Relaxed surfaces of Cs3AuO (P63/mmc)

Miller indices refer to the conventional cell with roughly a = 7.9 Å, c = 7.1 Å. A slab's termination, or an adsorbate's site, needn't be the most stable one. Unless it was free, the lattice is the bulk crystal's, which may come from another functional.

A (10-10) slab (4 Au, 12 Cs and 4 O atoms), relaxed in r2SCAN:
20
Lattice="7.0677 0 0 0 7.8564 0 0 0 27.7197" pbc="T T F"
Cs 5.301 0 8.267
Au 5.301 3.928 8.56
Cs 1.767 1.948 9.391
Cs 1.767 5.908 9.391
O 0.013 0 10.39
O 3.521 0 10.39
Cs 5.301 1.863 11.559
Cs 5.301 5.993 11.559
Cs 1.767 0 12.584
Au 1.767 3.928 12.721
Au 5.301 0 14.999
Cs 5.301 3.928 15.135
Cs 1.767 2.065 16.161
Cs 1.767 5.791 16.161
O 3.547 3.928 17.33
O 7.055 3.928 17.33
Cs 5.301 1.98 18.328
Cs 5.301 5.876 18.328
Au 1.767 0 19.16
Cs 1.767 3.928 19.453

A (21-30) slab (8 Au, 24 Cs and 8 O atoms), relaxed in r2SCAN:
40
Lattice="7.0677 0 0 0 20.786 0 0 0 28.2003" pbc="T T F"
Cs 5.301 0.875 8.245
Cs 1.767 19.219 8.717
Au 5.301 4.23 9.725
Cs 1.767 2.2 9.881
O 3.536 20.763 10.111
O 7.066 20.763 10.111
Cs 5.301 18.605 10.768
Cs 5.301 8.213 10.879
Cs 1.767 5.924 11.347
Au 1.767 16.714 11.315
Cs 5.301 1.373 11.906
Au 5.301 11.665 12.336
Cs 1.767 20.152 12.298
Cs 1.767 9.639 12.408
O 0.011 7.439 12.831
O 3.523 7.439 12.831
Cs 5.301 5.312 13.248
Cs 5.301 15.337 13.208
Cs 1.767 13.476 13.545
Au 1.767 2.869 13.69
Au 5.301 19.402 14.51
Cs 5.301 8.795 14.655
Cs 1.767 6.933 14.992
Cs 1.767 16.958 14.952
O 3.545 14.832 15.369
O 7.057 14.832 15.369
Cs 5.301 12.631 15.793
Cs 5.301 2.119 15.902
Au 1.767 10.605 15.865
Cs 1.767 0.112 16.294
Au 5.301 5.556 16.885
Cs 5.301 16.347 16.854
Cs 1.767 14.057 17.322
Cs 1.767 3.666 17.432
O 0.002 1.507 18.089
O 3.532 1.507 18.089
Cs 5.301 20.071 18.32
Au 1.767 18.04 18.475
Cs 5.301 3.052 19.483
Cs 1.767 0.61 19.956

A (11-20) slab (6 Au, 18 Cs and 6 O atoms), relaxed in r2SCAN:
30
Lattice="7.0677 0 0 0 13.6076 0 0 0 27.9991" pbc="T T F"
Cs 1.767 5.56 8.264
Cs 5.301 8.048 8.264
O 0 6.804 9.922
O 3.534 6.804 9.922
Cs 5.301 4.567 10.151
Cs 1.767 9.041 10.151
Au 1.767 2.594 10.362
Au 5.301 11.013 10.362
Cs 1.767 5.789 11.963
Cs 5.301 7.818 11.963
Cs 5.301 1.014 12.065
Cs 1.767 12.593 12.065
O 0 0 14
O 3.534 0 14
Cs 1.767 2.18 14
Au 5.301 4.637 14
Au 1.767 8.971 14
Cs 5.301 11.427 14
Cs 5.301 1.014 15.934
Cs 1.767 12.593 15.934
Cs 1.767 5.789 16.036
Cs 5.301 7.818 16.036
Au 1.767 2.594 17.637
Au 5.301 11.013 17.637
Cs 5.301 4.567 17.848
Cs 1.767 9.041 17.848
O 0 6.804 18.077
O 3.534 6.804 18.077
Cs 1.767 5.56 19.736
Cs 5.301 8.048 19.736

A (10-11) slab (6 Au, 18 Cs and 6 O atoms), relaxed in r2SCAN with the first 13 atoms held:
30
Lattice="7.8564 0 0 3.9282 9.8104 0 0 0 31.085" pbc="T T F"
Cs 5.81 7.784 13.092
Cs 9.903 7.784 13.092
O 0 0 13.535
Cs 1.881 2.026 13.977
Cs 5.975 2.026 13.977
Cs 7.856 5.326 15.646
Au 3.928 5.392 15.577
O 7.856 2.546 15.985
Cs 3.928 9.577 16.325
Au 7.856 9.511 16.394
Cs 1.881 3.066 17.993
Cs 5.975 3.066 17.993
O 7.856 5.092 18.436
Cs 4.141 2.387 7.848
O 3.987 4.683 8.727
Cs 9.915 6.527 9.102
Cs 5.857 6.586 9.149
Au 3.923 0.278 10.833
Cs 7.852 0.301 10.781
O 3.928 7.3 10.999
Cs 3.937 4.454 11.484
Au 7.859 4.598 11.753
Cs 5.835 7.021 18.646
Cs 9.572 7.178 19.044
Au 7.824 0.515 20.155
Cs 3.943 0.462 20.68
Au 3.888 4.663 20.896
O 7.294 7.697 20.94
Cs 7.766 4.862 21.247
Cs 5.133 7.766 22.419
